Relaxed structures from a DFT study of these cases:
- WF6 adsorbed on a full inhibitor layer of acetic acid (bound by AcOH → C2H3O2* + ½ H2; 5.6 per nm²) on bare TiN(100)
- the reaction [C2H3O2]* + WF6 → F* + [C2H3O2]WF5* at a full inhibitor layer of acetic acid (bound by AcOH → C2H3O2* + ½ H2; 5.6 per nm²) on bare TiN(100)
- the reaction WF6 → WF5* + F* at a full inhibitor layer of acetic acid (bound by AcOH → C2H3O2* + ½ H2; 5.6 per nm²) on bare TiN(100)
- WF6 adsorbed on a full inhibitor layer of acetic acid (bound by AcOH → C2H3O2* + ½ H2; 5.6 per nm²), less one molecule per cell, on bare TiN(100)
- the reaction [C2H3O2]* + WF6 → F* + [C2H3O2]WF5* at a full inhibitor layer of acetic acid (bound by AcOH → C2H3O2* + ½ H2; 5.6 per nm²), less one molecule per cell, on bare TiN(100)

They can include metastable forms and reference structures, such as a clean host or a free molecule. Learned potentials proposed many of the starting structures, and made any amorphous part.

A slab (C18F6H27N80O18Ti80W), relaxed in r2SCAN+rVV10 with the first 80 atoms held:
230
Lattice="13.3585 0 0 0 13.3585 0 0 0 27.5" pbc="T T F"
N 0 0 6
N 6.679 0 6
Ti 4.676 0.668 6
Ti 11.355 0.668 6
N 2.672 1.336 6
N 9.351 1.336 6
Ti 0.668 2.004 6
Ti 7.347 2.004 6
N 5.343 2.672 6
N 12.023 2.672 6
Ti 3.34 3.34 6
Ti 10.019 3.34 6
N 1.336 4.008 6
N 8.015 4.008 6
Ti 6.011 4.676 6
Ti 12.691 4.676 6
N 4.008 5.343 6
N 10.687 5.343 6
Ti 2.004 6.011 6
Ti 8.683 6.011 6
N 0 6.679 6
N 6.679 6.679 6
Ti 4.676 7.347 6
Ti 11.355 7.347 6
N 2.672 8.015 6
N 9.351 8.015 6
Ti 0.668 8.683 6
Ti 7.347 8.683 6
N 5.343 9.351 6
N 12.023 9.351 6
Ti 3.34 10.019 6
Ti 10.019 10.019 6
N 1.336 10.687 6
N 8.015 10.687 6
Ti 6.011 11.355 6
Ti 12.691 11.355 6
N 4.008 12.023 6
N 10.687 12.023 6
Ti 2.004 12.691 6
Ti 8.683 12.691 6
Ti 0 0 8.112
Ti 6.679 0 8.112
N 4.676 0.668 8.112
N 11.355 0.668 8.112
Ti 2.672 1.336 8.112
Ti 9.351 1.336 8.112
N 0.668 2.004 8.112
N 7.347 2.004 8.112
Ti 5.343 2.672 8.112
Ti 12.023 2.672 8.112
N 3.34 3.34 8.112
N 10.019 3.34 8.112
Ti 1.336 4.008 8.112
Ti 8.015 4.008 8.112
N 6.011 4.676 8.112
N 12.691 4.676 8.112
Ti 4.008 5.343 8.112
Ti 10.687 5.343 8.112
N 2.004 6.011 8.112
N 8.683 6.011 8.112
Ti 0 6.679 8.112
Ti 6.679 6.679 8.112
N 4.676 7.347 8.112
N 11.355 7.347 8.112
Ti 2.672 8.015 8.112
Ti 9.351 8.015 8.112
N 0.668 8.683 8.112
N 7.347 8.683 8.112
Ti 5.343 9.351 8.112
Ti 12.023 9.351 8.112
N 3.34 10.019 8.112
N 10.019 10.019 8.112
Ti 1.336 10.687 8.112
Ti 8.015 10.687 8.112
N 6.011 11.355 8.112
N 12.691 11.355 8.112
Ti 4.008 12.023 8.112
Ti 10.687 12.023 8.112
N 2.004 12.691 8.112
N 8.683 12.691 8.112
Ti 4.675 0.672 10.219
Ti 11.355 0.663 10.242
Ti 0.664 2.006 10.228
Ti 7.355 1.996 10.222
N 5.346 2.672 10.246
Ti 3.339 3.347 10.218
Ti 10.021 3.341 10.242
Ti 6.014 4.676 10.209
Ti 12.691 4.677 10.244
Ti 2 6.012 10.226
Ti 8.683 6.002 10.223
Ti 11.361 7.343 10.224
Ti 4.665 7.357 10.222
Ti 0.669 8.689 10.225
Ti 7.346 8.676 10.222
Ti 3.341 10.024 10.232
Ti 10.013 10.011 10.218
Ti 6.011 11.354 10.216
Ti 12.691 11.358 10.219
Ti 2.01 12.699 10.22
Ti 8.683 12.684 10.234
N 0.001 0.002 10.257
N 2.672 1.344 10.253
N 9.356 1.332 10.259
N 12.02 2.671 10.262
N 1.333 4.008 10.261
N 8.017 4.001 10.257
N 4.007 5.349 10.251
N 10.688 5.342 10.264
N 0.003 6.681 10.261
N 6.675 6.678 10.251
N 2.667 8.02 10.26
N 9.351 8.006 10.255
N 5.342 9.352 10.256
N 12.021 9.351 10.254
N 1.339 10.693 10.256
N 8.013 10.682 10.253
N 4.009 12.025 10.255
N 10.684 12.019 10.257
N 6.68 13.356 10.254
N 6.007 4.676 12.234
N 6.011 11.354 12.243
N 12.69 11.357 12.248
N 11.362 0.644 12.345
N 4.667 0.704 12.282
Ti 9.353 1.315 12.334
N 0.652 1.992 12.29
N 7.355 1.972 12.282
Ti 12.021 2.674 12.339
N 3.368 3.359 12.288
N 10.011 3.351 12.343
N 2.017 5.991 12.293
N 8.653 5.99 12.298
N 4.657 7.379 12.285
N 11.38 7.365 12.28
N 7.355 8.645 12.285
N 0.657 8.72 12.291
N 9.988 9.989 12.273
N 2.04 12.713 12.275
Ti 2.678 1.361 12.369
Ti 5.35 2.674 12.354
Ti 1.342 4.006 12.382
Ti 8.011 3.996 12.371
N 12.695 4.681 12.364
Ti 4.011 5.348 12.357
Ti 10.684 5.346 12.386
Ti 0.008 6.678 12.381
Ti 6.669 6.669 12.359
Ti 2.664 8.033 12.376
Ti 9.34 7.997 12.369
Ti 5.34 9.357 12.369
Ti 12.024 9.357 12.365
N 3.343 10.03 12.362
Ti 1.345 10.701 12.369
Ti 8.012 10.674 12.364
Ti 4.013 12.04 12.368
Ti 10.68 12.009 12.372
N 8.677 12.675 12.357
Ti -0.001 13.353 12.371
Ti 6.681 13.352 12.366
O 2.548 1.684 14.391
O 5.64 2.807 14.37
O 1.522 3.682 14.378
O 7.642 3.817 14.354
O 4.31 5.551 14.368
O 10.579 5.74 14.364
O 6.318 6.555 14.376
O 0.313 6.887 14.38
O 9.501 7.707 14.386
O 2.328 7.882 14.391
O 5.694 9.492 14.385
O 11.834 9.641 14.379
O 7.721 10.459 14.37
O 1.231 11.035 14.377
O 10.76 11.609 14.353
O 4.307 12.27 14.381
O 0.271 13.06 14.354
O 6.335 13.234 14.372
F 9.489 1.392 14.451
F 11.891 2.574 14.455
C 6.661 3.283 14.949
C 5.262 6.151 14.945
C 11.216 10.593 14.947
C 0.838 12.096 14.945
C 2.034 2.687 14.97
C 10.095 6.742 14.959
C 1.299 7.423 14.966
C 6.739 9.919 14.955
C 5.286 12.832 14.953
F 11.509 0.326 15.923
W 10.692 1.975 15.905
F 9.876 3.622 15.941
C 6.728 3.188 16.442
C 5.109 6.442 16.407
C 10.284 6.813 16.443
C 6.84 9.749 16.442
C 10.976 10.488 16.421
C 1.094 12.245 16.412
C 5.184 13.073 16.43
C 1.993 2.704 16.467
C 1.208 7.543 16.458
H 4.697 7.453 16.479
H 1.996 12.855 16.51
H 4.739 0.706 16.556
H 11.24 7.314 16.619
H 7.303 8.774 16.622
H 10.083 9.869 16.551
H 7.23 2.249 16.692
H 0.457 8.305 16.681
H 0.964 2.514 16.783
H 2.264 3.696 16.827
H 2.648 1.946 16.889
H 5.727 3.174 16.871
H 7.33 3.997 16.85
H 4.412 5.748 16.872
H 10.337 5.814 16.866
H 6.074 6.43 16.91
H 0.861 6.601 16.882
H 9.496 7.403 16.908
H 2.16 7.842 16.889
H 5.854 9.749 16.902
H 11.808 9.987 16.913
H 7.477 10.519 16.873
H 1.274 11.278 16.876
H 10.792 11.469 16.852
H 4.534 12.338 16.9
H 0.272 12.777 16.89
H 6.171 13.085 16.888
F 9.477 1.359 17.208
F 11.913 2.562 17.216

A slab (C18F6H27N80O18Ti80W), relaxed in r2SCAN+rVV10 with the first 80 atoms held:
230
Lattice="13.3585 0 0 0 13.3585 0 0 0 27.5" pbc="T T F"
N 0 0 6
N 6.679 0 6
Ti 4.676 0.668 6
Ti 11.355 0.668 6
N 2.672 1.336 6
N 9.351 1.336 6
Ti 0.668 2.004 6
Ti 7.347 2.004 6
N 5.343 2.672 6
N 12.023 2.672 6
Ti 3.34 3.34 6
Ti 10.019 3.34 6
N 1.336 4.008 6
N 8.015 4.008 6
Ti 6.011 4.676 6
Ti 12.691 4.676 6
N 4.008 5.343 6
N 10.687 5.343 6
Ti 2.004 6.011 6
Ti 8.683 6.011 6
N 0 6.679 6
N 6.679 6.679 6
Ti 4.676 7.347 6
Ti 11.355 7.347 6
N 2.672 8.015 6
N 9.351 8.015 6
Ti 0.668 8.683 6
Ti 7.347 8.683 6
N 5.343 9.351 6
N 12.023 9.351 6
Ti 3.34 10.019 6
Ti 10.019 10.019 6
N 1.336 10.687 6
N 8.015 10.687 6
Ti 6.011 11.355 6
Ti 12.691 11.355 6
N 4.008 12.023 6
N 10.687 12.023 6
Ti 2.004 12.691 6
Ti 8.683 12.691 6
Ti 0 0 8.112
Ti 6.679 0 8.112
N 4.676 0.668 8.112
N 11.355 0.668 8.112
Ti 2.672 1.336 8.112
Ti 9.351 1.336 8.112
N 0.668 2.004 8.112
N 7.347 2.004 8.112
Ti 5.343 2.672 8.112
Ti 12.023 2.672 8.112
N 3.34 3.34 8.112
N 10.019 3.34 8.112
Ti 1.336 4.008 8.112
Ti 8.015 4.008 8.112
N 6.011 4.676 8.112
N 12.691 4.676 8.112
Ti 4.008 5.343 8.112
Ti 10.687 5.343 8.112
N 2.004 6.011 8.112
N 8.683 6.011 8.112
Ti 0 6.679 8.112
Ti 6.679 6.679 8.112
N 4.676 7.347 8.112
N 11.355 7.347 8.112
Ti 2.672 8.015 8.112
Ti 9.351 8.015 8.112
N 0.668 8.683 8.112
N 7.347 8.683 8.112
Ti 5.343 9.351 8.112
Ti 12.023 9.351 8.112
N 3.34 10.019 8.112
N 10.019 10.019 8.112
Ti 1.336 10.687 8.112
Ti 8.015 10.687 8.112
N 6.011 11.355 8.112
N 12.691 11.355 8.112
Ti 4.008 12.023 8.112
Ti 10.687 12.023 8.112
N 2.004 12.691 8.112
N 8.683 12.691 8.112
Ti 4.675 0.672 10.22
Ti 11.355 0.662 10.243
Ti 0.664 2.005 10.228
Ti 7.355 1.996 10.225
N 5.346 2.672 10.246
Ti 3.339 3.346 10.218
Ti 10.021 3.341 10.243
Ti 6.013 4.675 10.208
Ti 12.69 4.677 10.245
Ti 2 6.012 10.225
Ti 8.683 6.002 10.223
Ti 11.361 7.343 10.222
Ti 4.665 7.357 10.221
Ti 0.669 8.689 10.224
Ti 7.345 8.677 10.221
Ti 3.341 10.024 10.232
Ti 10.013 10.012 10.217
Ti 6.012 11.354 10.216
Ti 12.69 11.359 10.218
Ti 2.01 12.699 10.219
Ti 8.683 12.684 10.238
N 0.001 0.001 10.257
N 2.672 1.344 10.254
N 9.356 1.332 10.26
N 12.02 2.671 10.261
N 1.333 4.008 10.26
N 8.017 4.001 10.257
N 4.007 5.349 10.251
N 10.688 5.342 10.264
N 0.003 6.68 10.261
N 6.675 6.678 10.251
N 2.668 8.02 10.259
N 9.351 8.006 10.254
N 5.342 9.353 10.256
N 12.021 9.352 10.253
N 1.339 10.693 10.255
N 8.013 10.683 10.254
N 4.009 12.026 10.255
N 10.684 12.019 10.259
N 6.681 13.357 10.255
N 6.007 4.676 12.234
N 6.011 11.355 12.244
N 12.69 11.356 12.248
N 11.363 0.643 12.347
N 4.667 0.704 12.282
Ti 9.354 1.315 12.339
N 0.652 1.992 12.29
N 7.356 1.973 12.285
Ti 12.021 2.675 12.339
N 3.368 3.359 12.289
N 10.011 3.351 12.342
N 2.017 5.991 12.291
N 8.653 5.991 12.296
N 4.658 7.378 12.284
N 11.38 7.365 12.281
N 7.354 8.645 12.283
N 0.657 8.719 12.291
N 9.988 9.989 12.272
N 2.04 12.713 12.275
Ti 2.677 1.361 12.371
Ti 5.35 2.676 12.353
Ti 1.341 4.006 12.377
Ti 8.01 3.997 12.371
N 12.695 4.681 12.366
Ti 4.011 5.348 12.357
Ti 10.686 5.348 12.385
Ti 0.008 6.68 12.38
Ti 6.668 6.669 12.357
Ti 2.664 8.033 12.377
Ti 9.341 7.998 12.365
Ti 5.34 9.357 12.369
Ti 12.024 9.355 12.362
N 3.343 10.03 12.362
Ti 1.345 10.7 12.367
Ti 8.011 10.675 12.365
Ti 4.013 12.04 12.368
Ti 10.681 12.007 12.376
N 8.677 12.674 12.361
Ti -0.001 13.353 12.371
Ti 6.68 13.351 12.368
O 2.545 1.689 14.389
O 5.643 2.805 14.372
O 1.519 3.687 14.38
O 7.644 3.817 14.358
O 4.312 5.546 14.368
O 10.555 5.734 14.364
O 6.321 6.552 14.378
O 0.324 6.87 14.38
O 9.476 7.7 14.383
O 2.336 7.869 14.387
O 5.695 9.485 14.384
O 11.832 9.633 14.371
O 7.721 10.454 14.371
O 1.228 11.029 14.372
O 10.765 11.603 14.356
O 4.304 12.266 14.379
O 0.272 13.056 14.357
O 6.33 13.233 14.377
F 9.498 1.401 14.46
F 11.894 2.581 14.452
C 6.668 3.272 14.95
C 5.269 6.139 14.947
C 11.219 10.583 14.944
C 0.826 12.084 14.945
C 2.034 2.694 14.969
C 10.012 6.705 14.96
C 1.327 7.371 14.966
C 6.744 9.902 14.955
C 5.282 12.827 14.955
F 11.515 0.33 15.923
W 10.708 1.984 15.91
F 9.885 3.628 15.96
C 6.748 3.146 16.44
C 5.118 6.407 16.415
C 6.862 9.706 16.437
C 10.984 10.481 16.42
C 1.058 12.202 16.42
C 5.17 13.051 16.434
C 2.058 2.712 16.468
C 9.968 6.659 16.457
C 1.333 7.341 16.465
H 4.569 7.349 16.504
H 2.05 12.647 16.545
H 4.579 0.603 16.574
H 7.452 8.799 16.594
H 9.958 10.126 16.55
H 7.285 2.221 16.668
H 9.048 6.14 16.74
H 3.092 2.858 16.791
H 10.804 6.081 16.844
H 1.83 6.417 16.774
H 0.316 7.327 16.85
H 1.718 1.752 16.854
H 5.753 3.088 16.878
H 1.432 3.512 16.855
H 7.324 3.966 16.865
H 4.529 5.624 16.89
H 6.086 6.52 16.896
H 9.947 7.664 16.873
H 1.896 8.184 16.859
H 5.884 9.572 16.894
H 11.668 9.768 16.876
H 7.396 10.541 16.888
H 1.067 11.219 16.886
H 11.057 11.463 16.882
H 4.637 12.227 16.905
H 0.318 12.856 16.876
H 6.15 13.197 16.882
F 9.498 1.369 17.219
F 11.945 2.568 17.202

A slab (C18F6H27N80O18Ti80W, net moment 1.1 μB), relaxed in r2SCAN+rVV10 with the first 80 atoms held:
230
Lattice="13.3585 0 0 0 13.3585 0 0 0 27.5" pbc="T T F"
N 0 0 6
N 6.679 0 6
Ti 4.676 0.668 6
Ti 11.355 0.668 6
N 2.672 1.336 6
N 9.351 1.336 6
Ti 0.668 2.004 6
Ti 7.347 2.004 6
N 5.343 2.672 6
N 12.023 2.672 6
Ti 3.34 3.34 6
Ti 10.019 3.34 6
N 1.336 4.008 6
N 8.015 4.008 6
Ti 6.011 4.676 6
Ti 12.691 4.676 6
N 4.008 5.343 6
N 10.687 5.343 6
Ti 2.004 6.011 6
Ti 8.683 6.011 6
N 0 6.679 6
N 6.679 6.679 6
Ti 4.676 7.347 6
Ti 11.355 7.347 6
N 2.672 8.015 6
N 9.351 8.015 6
Ti 0.668 8.683 6
Ti 7.347 8.683 6
N 5.343 9.351 6
N 12.023 9.351 6
Ti 3.34 10.019 6
Ti 10.019 10.019 6
N 1.336 10.687 6
N 8.015 10.687 6
Ti 6.011 11.355 6
Ti 12.691 11.355 6
N 4.008 12.023 6
N 10.687 12.023 6
Ti 2.004 12.691 6
Ti 8.683 12.691 6
Ti 0 0 8.112
Ti 6.679 0 8.112
N 4.676 0.668 8.112
N 11.355 0.668 8.112
Ti 2.672 1.336 8.112
Ti 9.351 1.336 8.112
N 0.668 2.004 8.112
N 7.347 2.004 8.112
Ti 5.343 2.672 8.112
Ti 12.023 2.672 8.112
N 3.34 3.34 8.112
N 10.019 3.34 8.112
Ti 1.336 4.008 8.112
Ti 8.015 4.008 8.112
N 6.011 4.676 8.112
N 12.691 4.676 8.112
Ti 4.008 5.343 8.112
Ti 10.687 5.343 8.112
N 2.004 6.011 8.112
N 8.683 6.011 8.112
Ti 0 6.679 8.112
Ti 6.679 6.679 8.112
N 4.676 7.347 8.112
N 11.355 7.347 8.112
Ti 2.672 8.015 8.112
Ti 9.351 8.015 8.112
N 0.668 8.683 8.112
N 7.347 8.683 8.112
Ti 5.343 9.351 8.112
Ti 12.023 9.351 8.112
N 3.34 10.019 8.112
N 10.019 10.019 8.112
Ti 1.336 10.687 8.112
Ti 8.015 10.687 8.112
N 6.011 11.355 8.112
N 12.691 11.355 8.112
Ti 4.008 12.023 8.112
Ti 10.687 12.023 8.112
N 2.004 12.691 8.112
N 8.683 12.691 8.112
Ti 4.675 0.672 10.219
Ti 11.355 0.663 10.241
Ti 0.663 2.006 10.228
Ti 7.355 1.996 10.222
N 5.346 2.672 10.247
Ti 3.339 3.347 10.218
Ti 10.021 3.34 10.242
Ti 6.014 4.675 10.208
Ti 12.691 4.677 10.244
Ti 2 6.012 10.225
Ti 8.684 6.002 10.223
Ti 11.361 7.343 10.223
Ti 4.665 7.357 10.221
Ti 0.669 8.69 10.224
Ti 7.345 8.676 10.221
Ti 3.341 10.024 10.232
Ti 10.013 10.011 10.217
Ti 6.011 11.354 10.215
Ti 12.69 11.359 10.218
Ti 2.01 12.699 10.219
Ti 8.683 12.685 10.235
N 0.001 0.002 10.257
N 2.672 1.344 10.254
N 9.355 1.332 10.26
N 12.021 2.671 10.264
N 1.334 4.008 10.261
N 8.017 4.001 10.257
N 4.007 5.349 10.251
N 10.689 5.341 10.264
N 0.003 6.68 10.261
N 6.676 6.678 10.251
N 2.668 8.02 10.26
N 9.351 8.006 10.254
N 5.342 9.352 10.256
N 12.021 9.352 10.254
N 1.339 10.693 10.256
N 8.013 10.683 10.253
N 4.009 12.026 10.255
N 10.684 12.019 10.258
N 6.681 13.356 10.254
N 6.006 4.676 12.233
N 6.011 11.354 12.242
N 12.69 11.357 12.248
N 11.361 0.646 12.346
N 4.667 0.704 12.282
Ti 9.354 1.315 12.342
N 0.653 1.992 12.288
N 7.355 1.973 12.28
Ti 12.021 2.674 12.345
N 10.012 3.349 12.344
N 3.369 3.359 12.287
N 2.017 5.992 12.292
N 8.653 5.99 12.297
N 4.657 7.378 12.284
N 11.38 7.366 12.278
N 7.355 8.645 12.284
N 0.656 8.72 12.29
N 9.988 9.989 12.271
N 2.04 12.713 12.274
Ti 2.677 1.361 12.37
Ti 5.35 2.674 12.355
Ti 1.342 4.006 12.383
Ti 8.01 3.996 12.372
N 12.696 4.681 12.363
Ti 4.011 5.348 12.357
Ti 10.685 5.347 12.386
Ti 0.009 6.678 12.381
Ti 6.669 6.669 12.359
Ti 2.664 8.032 12.376
Ti 9.34 7.997 12.369
Ti 5.34 9.357 12.37
Ti 12.024 9.357 12.365
N 3.343 10.03 12.363
Ti 1.345 10.701 12.37
Ti 8.012 10.674 12.364
Ti 4.013 12.04 12.369
Ti 10.68 12.009 12.373
N 8.676 12.675 12.356
Ti 0 13.354 12.372
Ti 6.682 13.352 12.368
O 7.638 3.823 14.349
O 10.758 11.603 14.349
F 9.45 1.377 14.445
O 2.543 1.684 14.389
F 11.931 2.589 14.449
O 5.642 2.805 14.369
O 1.524 3.685 14.375
O 4.31 5.551 14.367
O 10.583 5.746 14.36
O 6.318 6.557 14.375
O 0.314 6.888 14.378
O 9.5 7.708 14.384
O 2.328 7.882 14.389
O 5.694 9.492 14.383
O 11.835 9.638 14.377
O 7.721 10.459 14.368
O 1.23 11.033 14.376
O 4.306 12.269 14.38
O 0.273 13.059 14.35
O 6.334 13.232 14.37
C 6.663 3.283 14.947
C 5.263 6.151 14.944
C 11.215 10.59 14.945
C 0.836 12.095 14.944
C 2.03 2.687 14.969
C 10.097 6.745 14.957
C 1.3 7.424 14.965
C 6.739 9.919 14.954
C 5.284 12.832 14.952
F 11.503 0.322 15.89
W 10.693 1.975 15.893
F 9.882 3.626 15.904
C 6.736 3.184 16.439
C 5.109 6.444 16.406
C 10.285 6.813 16.44
C 6.841 9.75 16.441
C 10.974 10.489 16.419
C 1.085 12.244 16.412
C 5.184 13.073 16.428
C 1.976 2.699 16.464
C 1.208 7.546 16.456
H 4.697 7.454 16.476
H 1.987 12.854 16.514
H 4.735 0.704 16.554
H 11.243 7.311 16.617
H 7.306 8.777 16.621
H 10.077 9.877 16.55
H 7.244 2.247 16.686
H 0.464 8.316 16.676
H 0.943 2.511 16.771
H 2.246 3.69 16.83
H 7.338 3.993 16.846
H 10.796 11.473 16.846
H 2.626 1.939 16.889
H 5.738 3.167 16.873
H 4.412 5.75 16.871
H 10.337 5.812 16.861
H 6.074 6.432 16.909
H 0.85 6.609 16.882
H 9.499 7.404 16.906
H 2.162 7.836 16.887
H 5.855 9.749 16.901
H 11.802 9.984 16.913
H 7.477 10.522 16.871
H 1.263 11.277 16.877
H 4.536 12.336 16.899
H 0.262 12.777 16.884
H 6.171 13.089 16.886
F 9.474 1.364 17.206
F 11.919 2.56 17.212

A slab (C18F6H27N80O18Ti80W), relaxed in r2SCAN+rVV10 with the first 80 atoms held:
230
Lattice="13.3585 0 0 0 13.3585 0 0 0 27.5" pbc="T T F"
N 0 0 6
N 6.679 0 6
Ti 4.676 0.668 6
Ti 11.355 0.668 6
N 2.672 1.336 6
N 9.351 1.336 6
Ti 0.668 2.004 6
Ti 7.347 2.004 6
N 5.343 2.672 6
N 12.023 2.672 6
Ti 3.34 3.34 6
Ti 10.019 3.34 6
N 1.336 4.008 6
N 8.015 4.008 6
Ti 6.011 4.676 6
Ti 12.691 4.676 6
N 4.008 5.343 6
N 10.687 5.343 6
Ti 2.004 6.011 6
Ti 8.683 6.011 6
N 0 6.679 6
N 6.679 6.679 6
Ti 4.676 7.347 6
Ti 11.355 7.347 6
N 2.672 8.015 6
N 9.351 8.015 6
Ti 0.668 8.683 6
Ti 7.347 8.683 6
N 5.343 9.351 6
N 12.023 9.351 6
Ti 3.34 10.019 6
Ti 10.019 10.019 6
N 1.336 10.687 6
N 8.015 10.687 6
Ti 6.011 11.355 6
Ti 12.691 11.355 6
N 4.008 12.023 6
N 10.687 12.023 6
Ti 2.004 12.691 6
Ti 8.683 12.691 6
Ti 0 0 8.112
Ti 6.679 0 8.112
N 4.676 0.668 8.112
N 11.355 0.668 8.112
Ti 2.672 1.336 8.112
Ti 9.351 1.336 8.112
N 0.668 2.004 8.112
N 7.347 2.004 8.112
Ti 5.343 2.672 8.112
Ti 12.023 2.672 8.112
N 3.34 3.34 8.112
N 10.019 3.34 8.112
Ti 1.336 4.008 8.112
Ti 8.015 4.008 8.112
N 6.011 4.676 8.112
N 12.691 4.676 8.112
Ti 4.008 5.343 8.112
Ti 10.687 5.343 8.112
N 2.004 6.011 8.112
N 8.683 6.011 8.112
Ti 0 6.679 8.112
Ti 6.679 6.679 8.112
N 4.676 7.347 8.112
N 11.355 7.347 8.112
Ti 2.672 8.015 8.112
Ti 9.351 8.015 8.112
N 0.668 8.683 8.112
N 7.347 8.683 8.112
Ti 5.343 9.351 8.112
Ti 12.023 9.351 8.112
N 3.34 10.019 8.112
N 10.019 10.019 8.112
Ti 1.336 10.687 8.112
Ti 8.015 10.687 8.112
N 6.011 11.355 8.112
N 12.691 11.355 8.112
Ti 4.008 12.023 8.112
Ti 10.687 12.023 8.112
N 2.004 12.691 8.112
N 8.683 12.691 8.112
N 0.004 0.002 10.241
Ti 4.674 0.671 10.222
Ti 11.357 0.676 10.224
N 9.349 1.331 10.238
Ti 0.655 2.031 10.222
Ti 7.339 2.001 10.216
N 5.345 2.671 10.247
Ti 3.346 3.34 10.223
Ti 10.042 3.349 10.226
Ti 6.013 4.676 10.207
Ti 12.685 4.664 10.232
Ti 1.999 6.009 10.227
Ti 8.682 5.999 10.223
N 6.678 6.679 10.249
Ti 11.364 7.345 10.231
Ti 4.668 7.358 10.222
Ti 0.671 8.695 10.229
Ti 7.353 8.68 10.224
Ti 3.341 10.023 10.234
Ti 10.018 10.012 10.224
Ti 12.68 11.342 10.22
Ti 6.003 11.356 10.221
Ti 2.02 12.694 10.234
Ti 8.681 12.663 10.234
N 2.666 1.342 10.263
N 12.021 2.672 10.264
N 1.338 4.013 10.259
N 8.021 3.999 10.255
N 4.008 5.348 10.252
N 10.69 5.348 10.261
N 0.002 6.678 10.264
N 2.668 8.018 10.26
N 9.354 8.006 10.259
N 12.022 9.348 10.257
N 5.344 9.352 10.257
N 1.338 10.695 10.253
N 8.012 10.679 10.255
N 4.008 12.025 10.258
N 10.685 12.022 10.262
N 6.681 13.354 10.256
Ti 13.352 0.009 12.226
Ti 9.357 1.316 12.223
N 6.018 4.671 12.239
N 4.663 0.702 12.282
N 11.352 0.656 12.339
N 0.644 1.998 12.288
N 7.365 1.968 12.284
N 10.013 3.329 12.327
N 3.375 3.36 12.278
N 12.694 4.674 12.342
N 2.02 5.992 12.284
N 8.655 5.986 12.291
N 4.662 7.376 12.285
N 11.381 7.36 12.296
N 7.357 8.644 12.286
N 0.657 8.706 12.289
N 3.354 10.022 12.342
N 9.994 9.998 12.284
N 6.011 11.354 12.25
N 12.702 11.379 12.281
N 2.002 12.722 12.348
Ti 2.676 1.35 12.389
Ti 5.359 2.675 12.352
Ti 1.335 4.003 12.377
Ti 8.007 3.995 12.365
Ti 4.019 5.349 12.353
Ti 10.687 5.339 12.376
Ti 0.008 6.695 12.382
Ti 6.676 6.669 12.354
Ti 2.665 8.027 12.374
Ti 9.35 7.992 12.373
Ti 5.343 9.356 12.37
Ti 12.029 9.365 12.375
Ti 1.337 10.71 12.366
Ti 8.011 10.675 12.367
Ti 4.005 12.038 12.372
Ti 10.684 12.008 12.39
N 8.681 12.684 12.368
Ti 6.679 13.347 12.37
Ti 12.015 2.672 12.569
F 11.97 2.647 14.347
O 2.609 1.733 14.385
O 5.678 2.819 14.379
O 1.623 3.748 14.37
O 7.709 3.778 14.372
O 4.329 5.545 14.375
O 10.509 5.668 14.367
O 6.341 6.545 14.372
O 0.334 6.833 14.372
O 9.478 7.663 14.395
O 2.356 7.811 14.399
O 5.691 9.484 14.393
O 11.829 9.65 14.381
O 7.719 10.451 14.374
O 1.389 10.721 14.368
O 10.789 11.637 14.385
O 4.298 12.248 14.384
O 6.316 13.234 14.383
C 2.264 2.82 14.945
C 5.289 6.141 14.946
C 6.719 3.245 14.957
C 9.996 6.654 14.964
C 1.371 7.254 14.965
C 6.745 9.898 14.96
C 11.191 10.584 14.959
C 5.275 12.81 14.965
C 1.381 11.22 15.501
O 0.647 12.261 15.757
H 2.957 9.972 16.135
F 0.274 1.569 16.245
H 3.587 3.7 16.289
C 2.702 3.061 16.353
C 6.815 3.097 16.446
C 5.153 6.432 16.411
C 1.42 7.034 16.446
H 10.087 9.61 16.438
C 6.873 9.693 16.44
C 10.854 10.387 16.403
C 10.038 6.633 16.462
H 4.708 7.429 16.485
C 5.175 12.974 16.451
H 1.513 5.958 16.611
H 7.411 8.751 16.583
C 2.192 10.599 16.59
H 4.299 0.227 16.673
H 7.522 2.29 16.656
H 10.057 5.608 16.824
H 10.964 7.122 16.775
H 10.477 11.303 16.846
F 11.675 13.343 16.779
H 6.073 0.07 16.859
H 2.957 2.132 16.854
H 5.851 2.849 16.883
H 1.926 3.588 16.903
H 7.227 4.004 16.887
H 4.487 5.724 16.899
H 6.127 6.458 16.895
H 9.202 7.187 16.884
H 0.481 7.351 16.899
H 2.261 7.549 16.902
H 5.897 9.607 16.913
H 7.461 10.492 16.888
H 5.003 12 16.912
H 11.724 10.025 16.952
H 1.535 9.986 17.213
H 2.625 11.363 17.232
W 0.108 0.038 17.279
F 1.93 0.138 17.767
F 13.315 11.807 18.268
F 13.062 1 18.828
